Relaxed structures from a DFT study of the Σ5 (210)[001] symmetric tilt grain boundary in fcc Ir

They can include metastable forms and reference structures, such as a clean host or a free molecule. Learned potentials proposed many of the starting structures, and made any amorphous part.

One form of the boundary (Ir30), relaxed in r2SCAN:
{"group": "Cmc2_1", "cell": {"a": 3.845, "b": 8.598, "c": 26.601}, "sites": [["Ir", "4a", 0, 0.0474, 0.5445], ["Ir", "4a", 0, 0.0503, 0.9472], ["Ir", "4a", 0, 0.1482, 0.6413], ["Ir", "4a", 0, 0.1491, 0.3161], ["Ir", "4a", 0, 0.1509, 0.8503], ["Ir", "4a", 0, 0.1515, 0.1756], ["Ir", "4a", 0, 0.2492, 0.4143], ["Ir", "4a", 0, 0.2522, 0.0774], ["Ir", "4a", 0, 0.2569, 0.7461], ["Ir", "4a", 0, 0.3477, 0.5104], ["Ir", "4a", 0, 0.3508, 0.9813], ["Ir", "4a", 0, 0.4443, 0.2911], ["Ir", "4a", 0, 0.4456, 0.6076], ["Ir", "4a", 0, 0.4477, 0.2006], ["Ir", "4a", 0, 0.4487, 0.884]]}

One form of the boundary (Ir28), relaxed in r2SCAN:
{"group": "Cmcm", "cell": {"a": 3.845, "b": 8.598, "c": 24.893}, "sites": [["Ir", "4b", 0, 0.5, 0], ["Ir", "4c", 0, 0.4076, 0.25], ["Ir", "8f", 0, 0.0005, 0.6746], ["Ir", "8f", 0, 0.101, 0.5694], ["Ir", "8f", 0, 0.1988, 0.0342], ["Ir", "8f", 0, 0.2953, 0.7017], ["Ir", "8f", 0, 0.2996, 0.1379], ["Ir", "8f", 0, 0.4027, 0.6027]]}

One form of the boundary (Ir28), relaxed in r2SCAN:
{"group": "Cmcm", "cell": {"a": 3.845, "b": 8.598, "c": 24.893}, "sites": [["Ir", "4a", 0, 0, 0], ["Ir", "4c", 0, 0.0924, 0.25], ["Ir", "8f", 0, 0.0973, 0.6027], ["Ir", "8f", 0, 0.2004, 0.1379], ["Ir", "8f", 0, 0.2047, 0.7017], ["Ir", "8f", 0, 0.3012, 0.0342], ["Ir", "8f", 0, 0.399, 0.5694], ["Ir", "8f", 0, 0.4995, 0.6746]]}

The boundary's supercell (Ir150), relaxed in r2SCAN:
150
Lattice="9.6125 4.2988 0 0 8.5976 0 0 0 26.6006" pbc="T T T"
Ir 0 1.317 0.275
Ir 1.922 5.616 0.275
Ir 5.767 5.616 0.275
Ir 3.845 9.915 0.275
Ir 7.69 9.915 0.275
Ir 0 3.896 1.184
Ir 3.845 3.896 1.185
Ir 7.69 3.896 1.184
Ir 1.923 8.195 1.185
Ir 5.768 8.195 1.185
Ir 1.923 2.173 2.058
Ir 0 6.471 2.058
Ir 3.845 6.471 2.058
Ir 7.69 6.471 2.058
Ir 5.768 10.77 2.058
Ir 0 0.474 2.864
Ir 1.923 4.773 2.864
Ir 5.768 4.773 2.864
Ir 3.845 9.072 2.864
Ir 7.69 9.072 2.864
Ir 0 3.027 3.758
Ir 3.845 3.027 3.758
Ir 1.923 7.326 3.757
Ir 5.768 7.326 3.758
Ir 7.69 11.625 3.758
Ir 1.923 1.305 4.668
Ir 0 5.604 4.668
Ir 3.845 5.604 4.669
Ir 7.69 5.604 4.668
Ir 5.768 9.903 4.668
Ir 1.923 3.851 5.336
Ir 5.767 3.852 5.336
Ir 0.001 8.15 5.336
Ir 3.845 8.15 5.336
Ir 7.69 8.15 5.336
Ir 0 2.084 6.548
Ir 3.845 2.084 6.548
Ir 1.922 6.383 6.548
Ir 5.768 6.383 6.549
Ir 7.69 10.681 6.55
Ir 1.922 3.809 7.743
Ir 5.768 3.809 7.743
Ir 0 8.108 7.743
Ir 3.845 8.107 7.743
Ir 7.69 8.108 7.743
Ir 1.922 1.272 8.41
Ir 0 5.571 8.41
Ir 3.845 5.571 8.41
Ir 7.69 5.571 8.41
Ir 5.767 9.87 8.411
Ir 0 2.991 9.32
Ir 3.845 2.991 9.319
Ir 1.922 7.29 9.319
Ir 5.767 7.289 9.319
Ir 7.69 11.588 9.319
Ir 0 0.432 10.212
Ir 1.922 4.731 10.212
Ir 5.767 4.731 10.211
Ir 3.845 9.03 10.211
Ir 7.69 9.03 10.211
Ir 1.922 2.131 11.02
Ir 0 6.43 11.02
Ir 3.845 6.43 11.02
Ir 7.69 6.43 11.02
Ir 5.767 10.729 11.02
Ir 0 3.857 11.894
Ir 3.845 3.857 11.895
Ir 7.69 3.857 11.895
Ir 1.922 8.156 11.895
Ir 5.767 8.156 11.895
Ir 0 1.275 12.801
Ir 1.922 5.574 12.801
Ir 5.767 5.574 12.801
Ir 3.845 9.873 12.801
Ir 7.69 9.873 12.8
Ir 1.922 2.982 13.575
Ir 5.767 2.982 13.575
Ir 0 7.28 13.575
Ir 3.845 7.28 13.575
Ir 7.69 7.28 13.575
Ir 0 4.702 14.485
Ir 3.845 4.702 14.485
Ir 7.69 4.702 14.485
Ir 1.922 9.001 14.485
Ir 5.767 9.001 14.485
Ir 0 2.126 15.358
Ir 3.845 2.126 15.358
Ir 1.923 6.425 15.358
Ir 5.767 6.425 15.358
Ir 7.69 10.724 15.358
Ir 1.922 3.825 16.164
Ir 5.767 3.825 16.164
Ir 0 8.124 16.164
Ir 3.845 8.124 16.164
Ir 7.69 8.124 16.164
Ir 1.922 1.271 17.058
Ir 0 5.571 17.058
Ir 3.845 5.57 17.058
Ir 7.69 5.57 17.058
Ir 5.767 9.869 17.058
Ir 0 2.994 17.968
Ir 3.845 2.994 17.968
Ir 1.923 7.293 17.968
Ir 5.767 7.293 17.969
Ir 7.69 11.592 17.968
Ir -0.001 0.448 18.636
Ir 1.922 4.746 18.636
Ir 5.768 4.746 18.636
Ir 3.845 9.045 18.636
Ir 7.69 9.045 18.636
Ir 0 6.514 19.848
Ir 3.845 6.514 19.85
Ir 7.69 6.514 19.848
Ir 5.768 10.812 19.848
Ir 1.922 2.215 19.85
Ir 0 0.49 21.044
Ir 1.922 4.789 21.044
Ir 5.767 4.789 21.044
Ir 3.845 9.088 21.044
Ir 7.69 9.088 21.044
Ir 0 3.027 21.711
Ir 3.845 3.027 21.711
Ir 1.922 7.326 21.71
Ir 5.768 7.326 21.711
Ir 7.69 11.624 21.711
Ir 1.922 1.308 22.619
Ir 0 5.607 22.62
Ir 3.845 5.607 22.619
Ir 7.69 5.607 22.62
Ir 5.768 9.906 22.619
Ir 1.923 3.866 23.512
Ir 5.768 3.866 23.512
Ir 0 8.165 23.512
Ir 3.845 8.165 23.512
Ir 7.69 8.165 23.512
Ir 0 2.167 24.32
Ir 3.845 2.167 24.32
Ir 1.923 6.466 24.32
Ir 5.767 6.466 24.32
Ir 7.69 10.765 24.32
Ir 0 4.741 25.195
Ir 3.845 4.741 25.195
Ir 7.69 4.741 25.195
Ir 1.923 9.04 25.195
Ir 5.768 9.04 25.195
Ir 1.923 3.023 26.101
Ir 5.768 3.024 26.101
Ir 0 7.322 26.101
Ir 3.845 7.322 26.101
Ir 7.69 7.322 26.101

The cleaved cell (Ir30), relaxed in r2SCAN:
30
Lattice="3.845 0 0 1.9225 4.2988 0 0 0 39.6006" pbc="T T F"
Ir 3.841 2.116 7.301
Ir 1.919 3.826 8.042
Ir 1.919 1.231 8.789
Ir 3.841 3.011 9.724
Ir 3.841 0.431 10.601
Ir 1.919 2.128 11.412
Ir 3.841 3.848 12.293
Ir 3.841 1.264 13.169
Ir 1.919 2.973 13.969
Ir 1.919 0.402 14.887
Ir 3.841 2.119 15.742
Ir 1.919 3.819 16.551
Ir 1.919 1.273 17.456
Ir 3.841 2.992 18.366
Ir 3.841 0.439 19.029
Ir 1.919 2.225 20.241
Ir 3.841 0.515 21.434
Ir 3.841 3.043 22.102
Ir 1.919 1.319 23.021
Ir 1.919 3.884 23.899
Ir 3.841 2.181 24.714
Ir 1.919 0.448 25.601
Ir 1.919 3.035 26.472
Ir 3.841 1.33 27.3
Ir 3.841 3.904 28.182
Ir 1.919 2.205 29.016
Ir 3.841 0.491 29.868
Ir 3.841 3.008 30.813
Ir 1.919 1.304 31.563
Ir 1.919 3.887 32.3
